Relaxed structures from a DFT study of an adlayer of CH3O on Al-terminated RuAl(100)

They can include metastable forms and reference structures, such as a clean host or a free molecule. Learned potentials proposed many of the starting structures, and made any amorphous part.

A slab (Al48C16H48O16Ru36), relaxed in rev-vdW-DF2 with the first 48 atoms held:
164
Lattice="10.7907 0 0 -4.1503 9.9606 0 0 0 27.5" pbc="T T F"
Al 0 0 6
Al 4.15 0.83 6
Al 8.3 1.66 6
Al 1.66 2.49 6
Al 5.81 3.32 6
Al -0.83 4.15 6
Al 3.32 4.98 6
Al 7.471 5.81 6
Al 0.83 6.64 6
Al 4.98 7.471 6
Al -1.66 8.3 6
Al 2.49 9.131 6
Ru 2.075 0.415 7.496
Ru 6.225 1.245 7.496
Ru -0.415 2.075 7.496
Ru 3.735 2.905 7.496
Ru 7.886 3.735 7.496
Ru 1.245 4.565 7.496
Ru 5.395 5.395 7.496
Ru -1.245 6.225 7.496
Ru 2.905 7.056 7.496
Ru 7.055 7.886 7.496
Ru 0.415 8.716 7.496
Ru 4.565 9.546 7.496
Al 0 0 8.993
Al 4.15 0.83 8.993
Al 8.3 1.66 8.993
Al 1.66 2.49 8.993
Al 5.81 3.32 8.993
Al -0.83 4.15 8.993
Al 3.32 4.98 8.993
Al 7.471 5.81 8.993
Al 0.83 6.64 8.993
Al 4.98 7.471 8.993
Al -1.66 8.3 8.993
Al 2.49 9.131 8.993
Ru 2.075 0.415 10.489
Ru 6.225 1.245 10.489
Ru -0.415 2.075 10.489
Ru 3.735 2.905 10.489
Ru 7.886 3.735 10.489
Ru 1.245 4.565 10.489
Ru 5.395 5.395 10.489
Ru -1.245 6.225 10.489
Ru 2.905 7.056 10.489
Ru 7.055 7.886 10.489
Ru 0.415 8.716 10.489
Ru 4.565 9.546 10.489
Al 3.341 4.907 11.922
Al 5.028 7.493 11.936
Al 2.445 9.142 11.944
Al 4.133 0.851 12.012
Al 8.305 1.677 11.956
Al 1.712 2.479 11.99
Al 5.763 3.363 12.005
Al -0.773 4.156 11.989
Al 7.408 5.858 11.976
Al 0.836 6.605 11.975
Al -1.749 8.335 12.011
Al -4.111 9.943 12.018
Ru 2.986 6.982 13.323
Ru -0.338 2.104 13.447
Ru 7.848 3.803 13.395
Ru -1.265 6.213 13.418
Ru 0.341 8.678 13.446
Ru 4.525 9.567 13.381
Ru 6.231 1.294 13.52
Ru 3.747 2.91 13.478
Ru 5.289 5.525 13.527
Ru 2.059 0.406 13.618
Ru 1.426 4.553 13.616
Ru 6.966 7.83 13.627
Al 2.352 9.016 14.694
Al 8.399 1.881 14.777
Al 10.591 0.077 14.99
Al -0.769 4.279 14.964
Al 7.594 5.666 14.987
Al 0.801 6.646 14.952
Al -1.564 8.147 14.964
Al 4.4 0.644 15.099
Al 6.006 3.172 15.161
Al 1.375 2.564 15.287
O 2.706 1.278 15.639
O 4.209 3.583 15.684
Al 2.894 4.953 15.68
O 4.417 6.071 15.678
O 6.009 8.239 15.712
O 3.684 9.382 15.902
O 9.162 3.061 16.055
O 2.193 7.464 16.11
O 0.03 5.461 16.195
Al 4.275 7.763 16.315
H 6.757 0.995 16.642
H 5.78 4.77 16.617
H 7.589 7.258 16.628
O 10.397 0.712 16.695
H 8.575 1.117 16.716
O -1.073 7.879 16.704
H -3.13 9 16.688
O 4.976 0.334 16.805
C 7.693 0.492 16.825
O 7.924 5.507 16.779
C 5.244 5.686 16.807
C 6.994 8.151 16.751
C 2.424 0.649 16.909
O 6.572 3.033 16.914
H 5.966 6.466 16.945
H -1.288 9.632 16.854
H 1.357 0.655 17.031
C 4.037 3.053 17.021
H 4.553 2.116 17.07
O 1.182 2.921 17.055
H 2.984 2.97 17.183
H 0.711 8.109 17.349
O 2.611 5.213 17.418
C 1.762 7.89 17.433
C 9.2 3.054 17.466
C -0.071 5.48 17.614
H 2.881 1.209 17.707
H 4.454 3.752 17.731
H 4.638 5.596 17.701
H 6.517 8.163 17.724
H 2.317 8.77 17.709
H 7.736 0.095 17.844
H -0.566 2.948 17.763
H 8.782 3.969 17.833
H 8.627 2.234 17.869
H -1.111 5.561 17.882
H 0.362 4.573 17.996
H 0.468 6.314 18.027
C 10.266 0.367 18.056
C 7.439 5.534 18.093
C -1.438 7.921 18.058
O 4.367 7.891 18.053
C 4.831 0.318 18.204
H 1.99 7.118 18.152
H 5.34 9.58 18.204
C 6.529 2.743 18.285
H 6.606 4.854 18.261
H -2.116 7.129 18.338
C 1.357 2.67 18.429
H 7.087 6.522 18.419
H -1.919 8.872 18.358
H 6.684 1.68 18.489
H -3.74 9.921 18.484
H 4.49 1.279 18.62
H -0.028 9.528 18.551
H 5.786 0.102 18.709
H 10.009 1.239 18.667
H 1.194 1.631 18.716
H -0.558 7.802 18.711
H 2.367 2.922 18.782
H 5.579 3.014 18.78
C 2.769 5.222 18.79
H 8.218 5.25 18.827
H 7.308 3.258 18.859
H 0.666 3.27 19.049
H 3.531 4.498 19.159
H 3.087 6.205 19.162
H 1.832 4.986 19.326
C 4.812 7.639 19.343
H 5.137 6.592 19.496
H 5.671 8.286 19.621
H 4.011 7.846 20.08
